Relaxed surfaces of KCuTiSe2S (Cmcm)

Miller indices refer to the conventional cell with roughly a = 3.7 Å, b = 14.5 Å, c = 9.6 Å. A slab's termination, or an adsorbate's site, needn't be the most stable one. Unless it was free, the lattice is the bulk crystal's, which may come from another functional.

A (132) slab (10 Cu, 10 K, 10 S, 20 Se and 10 Ti atoms), relaxed in r2SCAN with the first 18 atoms held:
60
Lattice="9.1245 0 0 4.518 11.3217 0 0 0 27.2638" pbc="T T F"
Se 6.595 8.434 11.68
K 2.985 5.011 11.825
S 6.214 4.936 11.948
S 9.776 10.077 12.804
K 13.005 10.002 12.927
Se 9.395 6.579 13.072
Cu 7.609 9.728 13.378
Se 7.136 1.655 13.52
Ti 4.607 1.083 13.632
Ti 6.866 6.744 13.632
Se 2.077 0.51 13.744
Cu 6.122 3.759 13.886
Se 4.336 6.908 14.192
K 9.85 3.485 14.337
S 3.955 3.41 14.46
S 7.517 8.551 15.316
K 10.746 8.476 15.439
Se 7.136 5.054 15.584
Se 11.615 10.667 6.785
K 4.217 1.69 7.587
S 0.982 1.491 7.856
Se 2.302 4.664 8.031
Cu 7.929 1.064 8.212
Se 6.936 3.321 8.598
Ti 9.466 3.406 8.723
K 5.194 6.255 8.849
Ti 11.174 10.008 8.964
Cu 10.397 6.372 9.157
Se 8.773 9.98 9.177
S 8.261 6.545 9.478
Se 11.686 7.965 10.295
S 7.514 0.259 10.379
K 1.683 0.158 10.496
Cu 9.797 11.296 10.917
Ti 9.067 8.061 10.983
Se 4.365 2.104 11.188
Ti 6.821 2.727 11.189
Se 9.469 3.109 11.165
Cu 8.403 5.254 11.356
Cu 5.328 8.234 15.908
Se 4.848 0.062 16.076
Se 4.262 10.378 16.098
Ti 6.91 10.761 16.075
Cu 3.934 2.192 16.347
Ti 4.664 5.427 16.281
K 7.53 2.008 16.768
S 1.699 1.907 16.885
Se 11.17 5.523 16.969
S 5.47 6.942 17.786
Se 4.958 3.508 18.087
Cu 3.334 7.115 18.106
Ti 2.557 3.479 18.3
K 8.537 7.233 18.414
Ti 4.265 10.081 18.541
Se 6.795 10.167 18.665
Cu 1.284 1.102 19.052
Se 11.429 8.824 19.233
S 8.231 0.675 19.408
K 4.996 0.475 19.677
Se 2.116 2.82 20.478

A (132) slab (10 Cu, 10 K, 10 S, 20 Se and 10 Ti atoms), relaxed in r2SCAN with the first 28 atoms held:
60
Lattice="9.1245 0 0 4.518 11.3217 0 0 0 29.5119" pbc="T T F"
Se 7.136 1.655 12.132
Ti 4.607 1.083 12.244
Ti 6.866 6.744 12.244
Se 2.077 0.51 12.356
Cu 6.122 3.759 12.498
Se 4.336 6.908 12.804
K 9.85 3.485 12.949
S 3.955 3.41 13.072
S 7.517 8.551 13.928
K 10.746 8.476 14.051
Se 7.136 5.054 14.196
Cu 5.35 8.202 14.502
Se 4.877 0.129 14.644
Ti 4.607 5.218 14.756
Ti 6.866 10.879 14.756
Se 4.336 10.306 14.868
Cu 3.863 2.233 15.01
Se 11.201 5.382 15.316
K 7.591 1.959 15.461
S 1.696 1.884 15.584
S 5.258 7.025 16.44
K 8.487 6.95 16.563
Se 4.877 3.528 16.708
Cu 3.091 6.676 17.014
Se 7.136 9.925 17.156
Ti 2.348 3.692 17.268
Ti 4.607 9.353 17.268
Se 11.201 8.78 17.38
Se 9.394 9.157 7.881
K 1.901 0.246 8.677
S 7.813 0.033 8.915
Se 9.16 3.228 9.135
Cu 10.155 10.912 9.307
Se 4.621 1.827 9.675
Ti 7.165 1.975 9.717
K 3 4.779 10.043
Ti 8.932 8.5 10.051
Cu 8.144 4.927 10.306
Se 6.539 8.516 10.269
S 6.035 5.178 10.686
Se 9.484 6.509 11.425
S 9.796 10.078 11.49
K 13.048 9.989 11.577
Cu 7.57 9.756 12.029
Cu 1.644 0.679 17.483
K 5.29 0.446 17.935
S 8.542 0.357 18.022
Se 8.854 3.926 18.087
S 3.178 5.257 18.826
Se 2.674 1.919 19.243
Cu 10.194 5.508 19.205
Ti 9.405 1.936 19.461
K 6.213 5.656 19.468
Ti 11.172 8.46 19.795
Se 4.592 8.609 19.837
Cu 12.7 10.845 20.205
Se 9.177 7.207 20.377
S 10.525 10.402 20.597
K 7.312 10.189 20.835
Se 8.943 1.278 21.631

A (130) slab (8 Cu, 8 K, 8 S, 16 Se and 8 Ti atoms), relaxed in r2SCAN with the first 22 atoms held:
48
Lattice="9.1245 0 0 0 9.6761 0 0 0 26.7225" pbc="T T F"
K 7.591 7.257 11.247
S 1.696 7.257 11.391
Se 4.877 5.269 11.499
Se 4.877 9.245 11.499
Ti 2.348 0 11.892
Ti 2.348 4.838 11.892
Se 8.942 0.431 12.285
Se 8.942 4.407 12.285
S 2.999 2.419 12.392
K 6.228 2.419 12.537
Cu 0.832 2.419 13.064
Cu 1.604 7.257 13.658
K 5.332 7.257 14.186
S 8.562 7.257 14.33
Se 2.618 5.269 14.438
Se 2.618 9.245 14.438
Ti 0.089 0 14.831
Ti 0.089 4.838 14.831
Se 6.683 0.431 15.224
Se 6.683 4.407 15.224
S 0.74 2.419 15.331
K 3.969 2.419 15.476
K 0.661 7.257 8.15
Cu 6.027 7.257 8.243
Se 6.987 5.185 8.314
Se 6.987 9.33 8.314
S 3.856 7.257 8.417
S 5.105 2.419 9.136
Ti 4.709 4.853 9.123
Ti 4.709 9.661 9.123
Se 2.116 0.397 9.334
K 8.519 2.419 9.287
Se 2.116 4.441 9.334
Cu 3.045 2.419 10.138
Cu 3.849 7.257 10.673
Cu 7.712 2.419 16.049
Cu 8.515 7.257 16.584
Se 0.32 5.235 17.388
K 3.041 7.257 17.435
Se 0.32 9.279 17.388
Ti 6.851 0.015 17.6
Ti 6.851 4.823 17.6
S 6.455 7.257 17.586
S 7.704 2.419 18.305
Se 4.573 0.347 18.409
Se 4.573 4.492 18.409
Cu 5.534 2.419 18.479
K 1.775 2.419 18.573

A (011) slab (6 Cu, 6 K, 6 S, 12 Se and 6 Ti atoms), relaxed in r2SCAN with the first 14 atoms held:
36
Lattice="3.7069 0 0 0 17.4063 0 0 0 28.1667" pbc="T T F"
Cu 1.853 10.278 11.802
Cu 0 2.385 12.343
S 0 11.366 12.529
Se 1.853 8.109 12.743
Se 0 16.333 13.46
K 1.853 13.567 14.001
Ti 1.853 0.635 14.083
Ti 0 9.338 14.083
K 1.853 5.109 14.165
Se 0 2.343 14.707
Se 1.853 10.567 15.423
S 0 7.31 15.637
Cu 0 16.291 15.823
Cu 1.853 8.398 16.365
Cu 0 4.361 8.076
S 1.853 5.435 8.475
Se 0 2.146 8.719
Se 1.853 10.445 9.385
Ti 1.853 3.477 9.928
K 0 7.536 9.912
K 0 16.578 10.239
Ti 0 11.988 10.321
Se 1.853 13.733 10.259
Se 0 4.577 11.434
S 1.853 1.292 11.648
S 1.853 17.384 16.518
Se 0 14.098 16.733
Ti 0 6.688 17.846
K 0 2.098 17.928
Se 1.853 4.943 17.908
Ti 1.853 15.199 18.239
K 0 11.14 18.255
Se 1.853 8.231 18.781
Se 0 16.53 19.448
S 1.853 13.241 19.691
Cu 0 14.315 20.091

A (023) slab (8 Cu, 8 K, 8 S, 16 Se and 8 Ti atoms), relaxed in r2SCAN with the first 17 atoms held:
48
Lattice="3.7069 0 0 1.8535 23.7628 0 0 0 29.2132" pbc="T T F"
K 1.853 15.399 12.337
Cu 3.707 4.098 12.596
Ti 3.707 11.245 13.134
Cu 3.707 18.393 13.672
K 1.853 7.091 13.93
Se 1.853 12.683 14.247
S 1.853 19.588 14.205
Se 3.707 0.879 14.281
Ti 1.853 2.668 14.607
Se 3.707 4.456 14.932
S 3.707 9.51 15.009
Se 3.707 16.415 14.967
K 3.707 22.007 15.283
Cu 1.853 10.705 15.542
Ti 1.853 17.853 16.08
Cu 3.707 1.237 16.618
K 3.707 13.699 16.876
Cu 3.707 5.35 8.099
S 1.853 6.477 8.285
Se 3.707 3.249 9.037
K 3.707 8.644 9.504
Ti 1.853 4.727 10.071
K 3.707 0.578 11.064
Cu 1.853 11.887 11.155
Se 3.707 6.09 11.343
S 3.707 12.987 11.309
Se 3.707 18.145 11.261
Se 3.707 21.535 11.559
Ti 1.853 19.826 11.923
Se 1.853 9.745 12.015
S 1.853 2.918 12.055
S 1.853 2.446 17.088
Se 3.707 19.284 17.201
Ti 3.707 9.271 17.284
Se 1.853 7.549 17.634
Se 1.853 10.937 17.949
S 1.853 16.111 17.871
Se 1.853 22.989 17.888
K 3.707 4.782 18.156
Cu 3.707 17.338 18.519
Ti 1.853 0.542 19.202
K 1.853 20.28 19.948
Se 3.707 2.074 20.133
Ti 1.853 15.829 20.184
Se 3.707 14.183 20.454
Se 3.707 17.546 20.893
S 3.707 22.642 20.954
Cu 3.707 0.009 21.168
